Relaxed surfaces of ScWSi (P-62m)

Miller indices refer to the conventional cell with roughly a = 6.8 Å, c = 3.7 Å. A slab's termination, or an adsorbate's site, needn't be the most stable one. Unless it was free, the lattice is the bulk crystal's, which may come from another functional.

A (10-10) slab (6 Sc, 6 Si and 6 W atoms, net moment 1.4 μB), relaxed in r2SCAN:
18
Lattice="3.6266 0 0 0 6.9275 0 0 0 25.6839" pbc="T T F"
Sc 1.813 1.296 7.524
Si 0 3.549 7.966
W 0 5.999 8.357
W 0 1.741 9.738
Si 1.813 6.926 9.834
Sc 1.813 4.196 9.907
W 0 6.089 11.362
Si 0 3.461 11.85
Sc 1.813 1.378 12.222
Sc 1.813 4.841 13.462
Si 0 6.924 13.834
W 0 2.625 14.322
Sc 1.813 0.732 15.777
Si 1.813 3.462 15.85
W 0 5.205 15.946
W 0 2.535 17.327
Si 0 0.086 17.718
Sc 1.813 4.76 18.16

A (11-21) slab (15 Sc, 15 Si and 15 W atoms, net moment 6.9 μB), relaxed in r2SCAN with the first 13 atoms held:
45
Lattice="7.8193 0 0 -1.3867 7.6954 0 0 0 26.1717" pbc="T T F"
Si 2.523 3.018 11.207
W 4.144 4.958 11.186
Si 6.433 1.459 12.46
Si 0.295 6.59 12.46
Sc 6.652 4.228 12.713
Sc 2.981 7.297 12.713
W 4.144 2.58 13.096
W 1.804 4.536 13.096
Sc 1.299 1.554 13.205
Si 4.205 5.03 13.712
W 5.826 6.97 13.691
Si 3.364 0.906 14.964
Si 0.295 3.471 14.964
Si 4.703 2.352 7.509
Si 1.481 5.045 7.509
Sc 3.295 0.1 7.755
Sc -0.486 3.261 7.755
W 6.347 0.44 8.222
Sc 4.357 5.213 8.213
W -0.692 6.324 8.222
Si 0.924 1.105 8.436
W 2.512 3.005 8.59
Si 6.408 4.556 9.953
Si 3.347 7.114 9.953
Sc 4.963 2.175 10.23
Sc 1.26 5.27 10.23
W 2.306 0.612 10.572
W 0.194 2.378 10.572
Sc 6.015 7.195 10.749
Sc 6.027 1.625 15.191
Sc 0.53 6.219 15.191
W 5.831 4.549 15.64
W 3.442 6.545 15.64
Sc 2.992 3.58 15.712
Si 5.828 6.972 16.116
W 1.035 1.238 16.388
Si 5.139 2.915 17.64
Si 1.957 5.574 17.64
Sc 3.675 0.6 17.742
Sc -0.061 3.723 17.742
W 6.818 0.939 17.936
W -0.285 6.876 17.936
Sc 4.734 5.663 18.19
W 2.789 3.336 18.409
Si 1.263 1.511 19.029

A (11-20) slab (9 Sc, 9 Si and 9 W atoms, net moment 2.7 μB), relaxed in r2SCAN with the first 9 atoms held:
27
Lattice="3.6266 0 0 0 11.9987 0 0 0 24.4691" pbc="T T F"
W 0 5.999 10.914
Sc 1.813 3.607 11.294
Sc 1.813 8.392 11.294
Sc 1.813 0 11.973
Si 0 2 12.675
Si 1.813 5.999 12.675
Si 0 9.999 12.675
W 0 4.474 13.555
W 0 7.525 13.555
W 0 0 7.761
Sc 1.813 2.375 7.899
Sc 1.813 9.624 7.899
Sc 1.813 5.999 8.665
Si 0 4.024 9.229
Si 0 7.975 9.229
Si 1.813 0 9.375
W 0 1.551 10.02
W 0 10.447 10.02
Sc 1.813 2.381 14.68
Sc 1.813 9.618 14.68
W 0 0 14.873
Sc 1.813 5.999 15.409
Si 0 3.903 15.987
Si 0 8.096 15.987
W 0 1.588 16.799
W 0 10.41 16.799
Si 1.813 0 17.114

A (0001) slab (9 Sc, 9 Si and 9 W atoms, net moment 1.9 μB), relaxed in r2SCAN with the first 9 atoms held:
27
Lattice="6.9275 0 0 -3.4637 5.9994 0 0 0 23.9665" pbc="T T F"
Si 0 0 11.077
Sc 2.762 0 11.077
Sc -1.381 2.392 11.077
Sc 2.083 3.607 11.077
W 5.166 0 12.89
W 0.881 1.525 12.89
Si 3.464 2 12.89
Si 0 4 12.89
W -2.583 4.474 12.89
Si 0 0 7.48
Sc 2.711 0 7.663
Sc -1.356 2.348 7.663
Sc 2.108 3.651 7.663
Si 3.464 2 9.243
Si 0 4 9.243
W 5.144 0 9.284
W 0.892 1.545 9.284
W -2.572 4.455 9.284
Si 0 0 14.588
Sc 2.777 0 14.713
Sc -1.389 2.405 14.713
Sc 2.075 3.594 14.713
W 5.373 0 16.5
W 0.777 1.346 16.5
W -2.686 4.653 16.5
Si 3.464 2 16.659
Si 0 4 16.659

A (20-21) slab (30 Sc, 30 Si and 30 W atoms, net moment 9.8 μB), relaxed in r2SCAN with the first 28 atoms held:
90
Lattice="10.0299 0 0 -4.7847 13.0025 0 0 0 26.4573" pbc="T T F"
Si 0.23 3.776 11.302
Si -2.162 10.277 11.302
Sc 7.51 4.235 11.385
Sc 5.118 10.737 11.385
W 4.637 3.583 12.073
W 2.245 10.084 12.073
Si 0.23 0.085 12.843
Sc 2.026 2.217 12.761
Si -2.162 6.586 12.843
Sc -0.366 8.719 12.761
W 4.637 0.768 13.248
Si 6.557 2.413 13.229
W 9.084 2.405 13.209
Sc 5.118 6.322 13.229
W 2.245 7.269 13.248
Si 4.164 8.914 13.229
W 6.692 8.906 13.209
Sc 2.726 12.823 13.229
Si 2.853 4.741 13.614
Si 0.461 11.242 13.614
Sc 0.103 5.201 13.697
Sc -2.289 11.702 13.697
W 7.26 4.548 14.384
W 4.867 11.049 14.384
Sc 4.649 3.182 15.072
Sc 2.256 9.684 15.072
Si 2.853 1.05 15.155
Si 0.461 7.551 15.155
W 9.191 1.233 7.613
Sc 6.696 0.157 8.221
Si 2.439 4.723 8.239
Sc 4.517 6.714 8.235
Si 1.378 0.572 8.306
Si 0.016 11.086 8.27
Si -1.336 7.042 8.415
Sc -0.233 4.296 8.606
Sc -2.633 10.778 8.589
W 4.61 12.022 8.703
Si 7.497 2.733 8.845
W 7.024 5.279 8.804
W 1.193 6.879 8.841
W 3.702 0.284 8.892
Si 5.008 9.45 8.938
Sc 4.783 3.296 9.078
Sc 2.381 9.793 9.094
W 2.004 2.677 9.652
W -0.342 9.062 9.662
Sc 7.012 7.792 10.441
Sc 9.437 1.299 10.454
Si 5.251 5.613 10.561
Si 2.842 12.129 10.559
W -2.698 12.796 10.734
W -0.306 6.301 10.765
W 4.077 7.944 10.823
W 6.401 1.434 10.864
Si 3.901 1.531 10.978
Sc 2.515 5.34 10.976
Si 1.576 7.993 10.991
Sc 0.128 11.836 10.997
Sc 0.115 0.766 15.485
Si -0.88 3.408 15.466
Sc -2.31 7.247 15.461
Si -3.293 9.944 15.484
W 7.289 1.746 15.588
W 4.878 8.258 15.641
W 1.639 3.339 15.682
W -0.784 9.797 15.735
Si 5.463 5.701 15.882
Si 3.099 12.211 15.904
Sc 2.731 6.229 16.001
Sc 0.299 12.693 15.998
W -0.173 5.464 16.808
W -2.53 12.047 16.802
Sc 7.305 4.191 17.343
Sc 4.982 10.78 17.4
Si 3.181 8.793 17.513
Si 5.64 2.024 17.625
W 0.156 2.819 17.613
W 4.351 4.299 17.643
W -2.36 9.104 17.58
Sc 2.904 1.783 17.828
W 1.801 10.981 17.757
Sc 0.466 8.202 17.878
Si 1.94 4.611 18.025
Si 0.659 0.365 18.214
Sc 7.917 0.608 18.233
Si -1.815 6.725 18.2
Sc 5.273 6.953 18.227
Si -0.734 10.808 18.166
W 0.51 12.787 18.832

A (10-11) slab (24 Sc, 24 Si and 24 W atoms, net moment 7.4 μB), relaxed in r2SCAN:
72
Lattice="6.9275 0 0 0 14.0206 0 0 0 27.3144" pbc="T T F"
Si 6.774 13.107 7.34
Sc 2.713 13.103 7.467
Si 3.38 1.619 7.965
Si 6.806 8.399 7.958
W 0.932 1.042 8.434
W 4.258 7.671 8.359
Sc 5.657 10.993 8.706
Sc 2.211 4.171 8.756
W 5.114 0.088 8.915
W 1.739 7.171 9.016
Sc 5.531 3.004 9.305
Sc 2.053 9.959 9.318
W 0.919 12.9 9.718
Si 0.012 5.318 9.92
W 4.37 5.83 9.919
Si 3.509 12.27 9.917
Sc 2.799 0.95 10.642
Sc 6.24 7.984 10.615
Si 6.816 0.982 10.659
Si 3.471 8.039 10.664
Si 0.023 10.624 11.046
Si 3.466 3.595 11.067
W 0.896 3.204 11.234
W 4.365 10.258 11.325
Sc 2.059 5.921 11.801
Sc 5.527 12.904 11.785
W 1.704 8.917 12.138
W 5.128 1.925 12.152
Sc 5.603 4.876 12.424
Sc 2.12 11.885 12.405
W 0.894 0.56 12.921
W 4.369 7.567 12.929
Si 3.474 0.174 13.184
Si 0.017 7.197 13.175
Si 0.032 2.813 13.633
Sc 2.779 2.81 13.664
Si 3.496 9.825 13.682
Sc 6.242 9.829 13.651
Si 3.481 5.441 14.139
Si 0.01 12.465 14.131
W 0.905 5.072 14.385
W 4.358 12.079 14.393
Sc 5.584 0.753 14.909
Sc 2.139 7.762 14.89
W 5.168 3.721 15.176
W 1.665 10.714 15.162
Sc 5.523 6.718 15.514
Sc 2.063 13.755 15.529
W 0.901 2.381 15.989
W 4.36 9.435 16.08
Si 0.003 9.044 16.248
Si 3.487 2.015 16.269
Si 0.008 4.6 16.65
Sc 2.777 4.655 16.699
Si 3.352 11.657 16.655
Sc 6.263 11.688 16.672
Si 0.045 0.368 17.398
W 0.906 6.809 17.395
Si 3.476 7.321 17.395
W 4.383 13.759 17.596
Sc 5.517 2.68 17.996
Sc 2.067 9.635 18.009
W 5.203 5.468 18.298
W 1.65 12.551 18.399
Sc 2.194 1.645 18.608
Sc 5.674 8.468 18.558
W 4.396 11.596 18.88
W 0.794 4.967 18.956
Si 6.843 11.019 19.349
Si 3.342 4.24 19.357
Sc 6.176 13.556 19.847
Si 3.31 13.552 19.975

A (21-30) slab (15 Sc, 15 Si and 15 W atoms, net moment 4.1 μB), relaxed in r2SCAN with the first 18 atoms held:
45
Lattice="3.6266 0 0 0 18.3284 0 0 0 26.9315" pbc="T T F"
Si 1.813 6.546 11.526
Sc 1.813 0.522 11.971
Sc 1.813 15.18 11.985
W 0 8.21 12.102
W 0 12.759 12.064
Si 0 2.618 12.282
W 0 5.215 12.679
Sc 1.813 10.481 12.889
Si 0 17.019 13.038
Si 1.813 13.092 13.793
Sc 1.813 7.068 14.239
W 0 0.976 14.332
Sc 1.813 3.397 14.253
W 0 14.756 14.37
Si 0 9.164 14.549
W 0 11.76 14.946
Sc 1.813 17.027 15.157
Si 0 5.237 15.305
Sc 1.813 2.061 7.52
W 0 17.907 7.823
Sc 1.813 15.656 8.362
Si 0 4.051 8.592
Si 1.813 0.147 9.359
W 0 1.798 9.755
W 0 6.192 9.832
Sc 1.813 8.579 9.792
Sc 1.813 12.309 9.865
Si 0 14.361 10.026
W 0 16.992 10.199
Sc 1.813 3.979 10.668
Si 0 10.463 10.807
Si 1.813 1.267 16.036
Sc 1.813 9.895 16.458
Sc 1.813 13.615 16.492
W 0 2.857 16.697
Si 0 15.785 16.716
W 0 7.565 17.094
W 0 18.238 17.149
Sc 1.813 5.173 17.361
Si 0 11.634 17.445
Sc 1.813 1.682 18.665
W 0 9.499 18.677
Si 0 3.918 18.954
W 0 6.358 19.282
Si 1.813 7.985 19.261

A (10-12) slab (18 Sc, 18 Si and 18 W atoms, net moment 3 μB), relaxed in r2SCAN:
54
Lattice="6.9275 0 0 0 12.5348 0 0 0 24.963" pbc="T T F"
Si 6.841 7.332 7.503
Sc 5.629 1.772 7.617
W 4.283 6.525 7.726
W 1.744 5.865 8.23
Si 0.03 12.028 8.163
Sc 2.717 12.042 8.28
Si 6.923 3.879 8.641
W 4.361 4.367 8.765
Sc 5.61 9.64 8.883
Si 3.438 1.908 9.143
Sc 2.01 8.516 9.222
W 0.903 1.539 9.414
W 5.161 0 9.84
Si 3.457 6.335 10.035
Sc 6.242 6.276 9.972
W 0.88 11.083 10.334
Si 3.474 10.565 10.364
Sc 2.05 3.993 10.613
Sc 5.573 2.825 10.918
Si 6.927 8.718 11.06
W 4.369 8.297 11.247
Sc 2.781 0.543 11.544
Si 0.002 0.542 11.579
W 1.67 6.8 11.679
W 4.363 5.307 12.098
Si 0.001 4.881 12.24
Sc 5.543 10.774 12.298
Si 3.465 2.961 12.723
Sc 2.08 9.602 12.665
W 0.899 2.534 12.865
W 5.134 1.041 13.284
Si 3.466 7.3 13.384
Sc 6.245 7.299 13.419
W 0.905 12.079 13.717
Si 3.463 11.658 13.903
Sc 2.109 5.016 14.045
Sc 5.513 3.848 14.35
W 4.344 9.293 14.629
Si 0.01 9.811 14.599
Si 6.921 1.506 14.928
Sc 2.778 1.565 14.991
W 1.697 7.841 15.123
W 4.366 6.303 15.549
Sc 5.474 11.86 15.741
Si 6.902 5.934 15.82
Sc 2.146 10.736 16.08
W 0.898 3.474 16.198
Si 3.459 3.962 16.322
W 5.208 1.976 16.733
Sc 6.18 8.334 16.683
Si 3.494 8.348 16.8
W 0.819 1.317 17.237
Sc 2.165 6.07 17.346
Si 3.378 0.509 17.46

A (21-31) slab (18 Sc, 18 Si and 18 W atoms, net moment 5.3 μB), relaxed in r2SCAN with the first 21 atoms held:
54
Lattice="7.8193 0 0 0.2954 10.0255 0 0 0 26.2838" pbc="T T F"
W 6.259 0.654 11.143
W 2.462 3.16 11.111
Si 3.364 7.542 11.295
Si 0.841 1.287 11.616
W 1.075 8.786 11.632
Si 6.433 5.058 11.936
Sc 1.299 5.806 12.005
Sc 6.05 7.82 11.993
Sc 4.97 2.835 12.772
W 4.144 5.734 13.033
W 0.122 3.229 13.066
Si 4.751 0.09 13.218
Si 2.523 3.861 13.538
W 2.462 1.334 13.555
Sc 7.437 0.369 13.916
Si 0.295 7.632 13.859
Sc 2.981 8.38 13.928
Sc 6.652 5.409 14.694
W 1.804 5.803 14.989
W 5.826 8.308 14.956
Si 6.433 2.665 15.141
Si 7.86 2.385 7.625
Si 4.991 6.261 7.81
Sc 5.831 0.762 8.241
Sc 2.738 2.783 8.21
W 6.145 4.168 8.162
Si 3.411 9.912 8.2
Sc 2.003 7.65 8.919
W 0.929 0.664 9.142
W 4.943 8.198 9.259
Si 1.454 4.95 9.416
W 6.955 6.191 9.517
Si 7.393 8.786 9.581
Si 4.797 2.585 9.929
Sc 4.252 5.236 10.188
Sc 7.448 3.165 10.255
Sc 3.319 0.296 10.898
Si 4.144 6.423 15.391
W 4.154 3.921 15.487
Si 1.733 0.187 15.783
Sc 1.348 2.999 15.818
Sc 4.356 0.972 15.876
Sc 0.638 8.038 16.638
W 3.614 8.437 16.833
W 7.211 1.109 17.109
W 5.891 6.709 17.052
Si 0.295 5.287 17.19
Sc 5.909 3.72 17.683
Sc 2.992 5.621 17.685
Si 6.002 9.049 17.656
Si 3.316 2.8 17.848
W 0.669 2.743 18.424
Sc 2.088 0.381 18.515
W 5.211 1.179 18.623

A (30-31) slab (18 Sc, 18 Si and 18 W atoms, net moment 8.2 μB), relaxed in r2SCAN with the first 21 atoms held:
54
Lattice="6.9275 0 0 3.4637 12.4243 0 0 0 25.4072" pbc="T T F"
W 5.166 3.176 10.952
Si 3.464 7.317 10.952
Si 6.927 11.459 10.952
W 7.808 7.088 11.368
Sc 5.546 9.095 11.484
Sc 2.762 4.764 11.828
Si 6.927 4.764 11.828
Sc 5.546 0.433 12.172
W 0.881 2.439 12.288
Si 3.464 2.21 12.704
W 5.166 6.352 12.704
Si 3.464 10.493 12.704
W 7.808 10.264 13.119
Sc 5.546 12.27 13.235
Sc 2.762 7.939 13.579
Si 6.927 7.939 13.579
Sc 5.546 3.608 13.923
W 7.808 5.615 14.039
Si 6.927 1.244 14.455
Si 3.464 5.386 14.455
W 5.166 9.527 14.455
Si 3.45 0.802 7.556
W 8.976 9.007 7.683
Si 3.485 10.928 7.988
Sc 5.604 2.712 8.092
W 1.048 0.68 8.194
Sc 6.295 10.718 8.334
Sc 2.097 6.401 8.738
W 4.142 8.575 8.817
W 5.166 0 9.079
Si 6.965 8.182 9.112
Si 3.413 4.049 9.27
W 7.866 3.813 9.693
Sc 5.562 5.847 9.737
Sc 2.819 1.577 10.17
Si 6.855 1.595 10.15
W 4.379 11.738 10.338
Sc 8.988 9.718 10.428
Sc 2.028 3.023 14.983
W 4.366 0.991 15.07
Si 6.895 11.075 15.281
Sc 9.709 11.095 15.267
Sc 5.512 6.872 15.645
W 7.843 8.808 15.753
Si 6.767 4.579 16.172
Si 3.382 8.594 16.159
W 1.682 0.213 16.309
W 4.331 4.114 16.449
Sc 2.106 6.16 16.66
Sc 6.301 2.021 17.061
Si 3.227 2.021 17.231
W 7.862 12.195 17.231
Sc 5.555 9.97 17.308
Si 3.37 11.943 17.829

A (0001) slab (18 Sc, 18 Si and 18 W atoms, net moment 3.1 μB), relaxed in r2SCAN:
54
Lattice="6.9275 0 0 0 11.9987 0 0 0 25.7798" pbc="T T F"
Si 0.001 0.062 7.482
Sc 2.683 11.994 7.586
Sc 5.673 9.652 7.662
Sc 2.296 8.05 7.816
W 4.051 4.982 9.015
Si 3.408 1.999 9.133
Si 6.877 4.018 9.133
W 5.153 0.087 9.218
W 0.807 1.653 9.212
Si 0.043 7.914 9.222
Si 3.502 10.008 9.181
W 0.934 10.397 9.245
W 1.694 5.813 9.435
W 4.441 7.411 9.444
Sc 2.771 0.032 11.017
Si 6.927 0.054 10.974
Sc 5.481 2.484 11.035
Sc 5.581 9.61 11.049
Sc 2.066 3.579 11.103
Sc 6.217 5.947 11.123
Sc 2.101 8.35 11.097
Si 3.486 5.911 11.23
W 0.892 10.461 12.707
W 5.178 0.006 12.812
Si 3.462 9.993 12.841
W 0.865 1.52 12.858
Si 3.467 1.999 12.89
Si 6.926 3.994 12.939
W 4.329 7.519 12.922
Si 0.004 7.999 12.89
W 1.714 6.006 12.968
W 4.356 4.461 13.072
Si 0.023 11.911 14.55
Sc 5.565 2.351 14.682
Sc 2.117 3.611 14.731
Sc 2.017 8.483 14.745
Sc 5.53 9.578 14.676
Sc 2.753 11.947 14.657
Sc 6.235 6.031 14.763
Si 3.463 6.054 14.806
W 0.978 1.412 16.336
W 5.158 11.812 16.345
W 4.398 4.398 16.535
Si 3.507 1.915 16.558
Si 0.038 4.008 16.598
W 1.689 6.086 16.562
W 4.271 7.653 16.568
Si 6.871 7.998 16.646
Si 3.413 10.017 16.646
W 0.588 10.982 16.765
Sc 5.759 2.051 17.964
Sc 2.209 3.652 18.118
Sc 6.147 5.995 18.194
Si 3.464 6.062 18.297
